Relaxed structures: R-3m Bi(01-12) on Cmc21 Mg2PN3(100)

5 cells of Bi(01-12) on 4 of Mg2PN3(100), with [01-1-1] along [001]; the film is strained by −0.3% and −2.2% in the plane and +0.9% along its normal. The learned potential PET-MAD placed the film on the substrate, for up to three pairs of terminations. DFT then relaxed up to 6 Å on each side of the interface, with the rest of the substrate held and the rest of the film rigid, and the same atoms of each slab alone.

The interface (Bi40Mg64N96P32), relaxed in r2SCAN+rVV10:
232
Lattice="4.6866 0 0 0 22.5477 0 0 0 43.2" pbc="T T F"
Mg 2.381 1.897 6.523
Mg 0.037 3.744 6.524
Mg 2.381 7.534 6.523
Mg 0.037 9.381 6.524
Mg 2.381 13.171 6.523
Mg 0.037 15.018 6.524
Mg 2.381 18.808 6.523
Mg 0.037 20.655 6.524
N 4.471 1.73 6.627
N 2.129 3.909 6.629
N 4.471 7.367 6.627
N 2.129 9.546 6.629
N 4.471 13.004 6.627
N 2.129 15.183 6.629
N 4.471 18.641 6.627
N 2.129 20.82 6.629
N 1.771 0.615 8.018
P 0.104 0.933 7.994
P 2.447 4.706 7.996
N 4.113 5.025 8.019
N 1.771 6.251 8.018
P 0.104 6.57 7.994
P 2.447 10.343 7.996
N 4.113 10.662 8.019
N 1.771 11.888 8.018
P 0.104 12.207 7.994
P 2.447 15.98 7.996
N 4.113 16.299 8.019
N 1.771 17.525 8.018
P 0.104 17.844 7.994
P 2.447 21.617 7.996
N 4.113 21.935 8.019
N 4.456 1.713 9.383
N 2.111 3.925 9.384
N 4.456 7.35 9.383
N 2.111 9.562 9.384
N 4.456 12.987 9.383
N 2.111 15.199 9.384
N 4.456 18.624 9.383
N 2.111 20.836 9.384
Mg 2.335 1.876 9.612
Mg 4.677 3.761 9.61
Mg 2.335 7.513 9.612
Mg 4.677 9.398 9.61
Mg 2.335 13.15 9.612
Mg 4.677 15.035 9.61
Mg 2.335 18.787 9.612
Mg 4.677 20.672 9.61
Mg 4.679 0.936 11.285
Mg 2.336 4.701 11.285
Mg 4.679 6.573 11.285
Mg 2.336 10.338 11.285
Mg 4.679 12.21 11.285
Mg 2.336 15.974 11.285
Mg 4.679 17.847 11.285
Mg 2.336 21.611 11.285
N 2.107 1.11 11.508
N 4.45 4.527 11.508
N 2.107 6.747 11.508
N 4.45 10.164 11.508
N 2.107 12.383 11.508
N 4.45 15.801 11.508
N 2.107 18.02 11.508
N 4.45 21.438 11.508
P 2.444 1.905 12.871
N 4.107 2.199 12.871
N 1.763 3.438 12.871
P 0.101 3.732 12.871
P 2.444 7.542 12.871
N 4.107 7.836 12.871
N 1.763 9.075 12.871
P 0.101 9.368 12.871
P 2.444 13.179 12.871
N 4.107 13.473 12.871
N 1.763 14.712 12.871
P 0.101 15.005 12.871
P 2.444 18.816 12.871
N 4.107 19.109 12.871
N 1.763 20.349 12.871
P 0.101 20.642 12.871
N 2.107 1.11 14.234
N 4.45 4.527 14.234
N 2.107 6.747 14.234
N 4.45 10.164 14.234
N 2.107 12.383 14.234
N 4.45 15.801 14.234
N 2.107 18.02 14.234
N 4.45 21.438 14.234
Mg 4.679 0.936 14.456
Mg 2.336 4.701 14.456
Mg 4.679 6.573 14.456
Mg 2.336 10.338 14.456
Mg 4.679 12.21 14.456
Mg 2.336 15.974 14.456
Mg 4.679 17.847 14.456
Mg 2.336 21.611 14.456
Mg 2.336 1.882 16.135
Mg 4.679 3.755 16.135
Mg 2.336 7.519 16.135
Mg 4.679 9.392 16.135
Mg 2.336 13.156 16.135
Mg 4.679 15.029 16.135
Mg 2.336 18.793 16.135
Mg 4.679 20.666 16.135
N 4.45 1.709 16.357
N 2.107 3.928 16.357
N 4.45 7.346 16.357
N 2.107 9.565 16.357
N 4.45 12.983 16.357
N 2.107 15.202 16.357
N 4.45 18.62 16.357
N 2.107 20.839 16.357
N 1.763 0.62 17.72
P 0.101 0.913 17.72
P 2.444 4.724 17.72
N 4.107 5.017 17.72
N 1.763 6.257 17.72
P 0.101 6.55 17.72
P 2.444 10.361 17.72
N 4.107 10.654 17.72
N 1.763 11.894 17.72
P 0.101 12.187 17.72
P 2.444 15.998 17.72
N 4.107 16.291 17.72
N 1.763 17.53 17.72
P 0.101 17.824 17.72
P 2.444 21.635 17.72
N 4.107 21.928 17.72
N 4.45 1.709 19.083
N 2.107 3.928 19.083
N 4.45 7.346 19.083
N 2.107 9.565 19.083
N 4.45 12.983 19.083
N 2.107 15.202 19.083
N 4.45 18.62 19.083
N 2.107 20.839 19.083
Mg 2.334 1.882 19.304
Mg 4.677 3.752 19.303
Mg 2.33 7.515 19.31
Mg 4.674 9.391 19.305
Mg 2.329 13.156 19.308
Mg 4.673 15.031 19.307
Mg 2.333 18.795 19.305
Mg 4.677 20.668 19.306
Mg 4.676 0.94 20.982
Mg 2.331 4.692 20.986
Mg 4.67 6.572 20.991
Mg 2.326 10.335 20.99
Mg 4.668 12.219 20.995
Mg 2.326 15.969 20.992
Mg 4.675 17.85 20.984
Mg 2.332 21.614 20.984
N 2.108 1.116 21.201
N 4.455 4.527 21.197
N 2.106 6.752 21.23
N 4.453 10.164 21.215
N 2.109 12.392 21.228
N 4.451 15.79 21.227
N 2.109 18.014 21.202
N 4.453 21.437 21.204
P 2.442 1.897 22.586
N 4.108 2.204 22.568
N 1.763 3.44 22.577
P 0.097 3.741 22.581
P 2.441 7.54 22.606
N 4.107 7.842 22.594
N 1.762 9.081 22.597
P 0.096 9.378 22.595
P 2.44 13.172 22.612
N 4.106 13.473 22.612
N 1.763 14.71 22.61
P 0.097 15.012 22.607
P 2.444 18.807 22.581
N 4.108 19.108 22.566
N 1.766 20.344 22.567
P 0.099 20.65 22.584
N 2.115 1.086 23.94
N 4.443 4.56 23.928
N 2.108 17.998 23.939
N 4.456 21.45 23.944
N 2.11 6.74 23.979
N 4.44 10.195 23.953
N 2.102 12.353 23.971
N 4.449 15.831 23.969
Mg 0.013 0.927 24.094
Mg 2.353 4.692 24.123
Mg 0.005 6.565 24.12
Mg 2.349 10.332 24.136
Mg 0.005 12.211 24.142
Mg 2.354 15.998 24.121
Mg 0.009 17.874 24.121
Mg 2.364 21.613 24.102
Bi 0.083 14.777 26.742
Bi 2.16 7.87 26.95
Bi 0.116 10.158 26.971
Bi 0.047 19.308 26.95
Bi 0.067 1.187 27.139
Bi 2.139 3.365 27.093
Bi 0.105 5.616 27.137
Bi 2.136 12.506 27.095
Bi 2.1 17.063 27.219
Bi 2.096 21.5 27.232
Bi 4.526 14.654 29.925
Bi 2.416 8.015 30.13
Bi 4.511 10.226 30.088
Bi 4.484 19.154 30.053
Bi 4.464 1.2 30.183
Bi 2.422 3.484 30.198
Bi 4.479 5.766 30.18
Bi 2.44 12.466 30.236
Bi 2.45 16.875 30.273
Bi 2.438 21.425 30.28
Bi 0.104 1.175 33.497
Bi 0.104 5.685 33.497
Bi 0.104 10.194 33.497
Bi 0.104 14.704 33.497
Bi 0.104 19.213 33.497
Bi 2.164 3.432 33.606
Bi 2.164 7.941 33.606
Bi 2.164 12.451 33.606
Bi 2.164 16.96 33.606
Bi 2.164 21.47 33.606
Bi 4.563 1.18 36.548
Bi 4.563 5.689 36.548
Bi 4.563 10.199 36.548
Bi 4.563 14.708 36.548
Bi 4.563 19.218 36.548
Bi 2.548 3.434 36.719
Bi 2.548 7.944 36.719
Bi 2.548 12.453 36.719
Bi 2.548 16.963 36.719
Bi 2.548 21.472 36.719

The strained slab of R-3m Bi(01-12) alone (Bi40), relaxed in r2SCAN+rVV10:
40
Lattice="4.6866 0 0 0 22.5477 0 0 0 23.04" pbc="T T F"
Bi 0.155 1.194 6.625
Bi 0.155 5.703 6.625
Bi 0.155 10.212 6.624
Bi 0.154 14.722 6.625
Bi 0.154 19.232 6.625
Bi 2.169 3.449 6.897
Bi 2.169 7.958 6.897
Bi 2.169 12.467 6.897
Bi 2.168 16.977 6.897
Bi 2.169 21.486 6.897
Bi 4.542 1.192 9.706
Bi 4.542 5.701 9.706
Bi 4.542 10.211 9.705
Bi 4.542 14.72 9.705
Bi 4.542 19.23 9.706
Bi 2.487 3.447 9.952
Bi 2.487 7.956 9.953
Bi 2.487 12.465 9.952
Bi 2.486 16.975 9.952
Bi 2.486 21.485 9.952
Bi 0.085 1.206 13.19
Bi 0.085 5.715 13.19
Bi 0.085 10.225 13.19
Bi 0.085 14.734 13.19
Bi 0.085 19.244 13.19
Bi 2.145 3.462 13.3
Bi 2.145 7.972 13.3
Bi 2.145 12.481 13.3
Bi 2.145 16.991 13.3
Bi 2.145 21.5 13.3
Bi 4.544 1.21 16.242
Bi 4.544 5.72 16.242
Bi 4.544 10.229 16.242
Bi 4.544 14.739 16.242
Bi 4.544 19.248 16.242
Bi 2.53 3.465 16.413
Bi 2.53 7.974 16.413
Bi 2.53 12.484 16.413
Bi 2.53 16.994 16.413
Bi 2.53 21.503 16.413
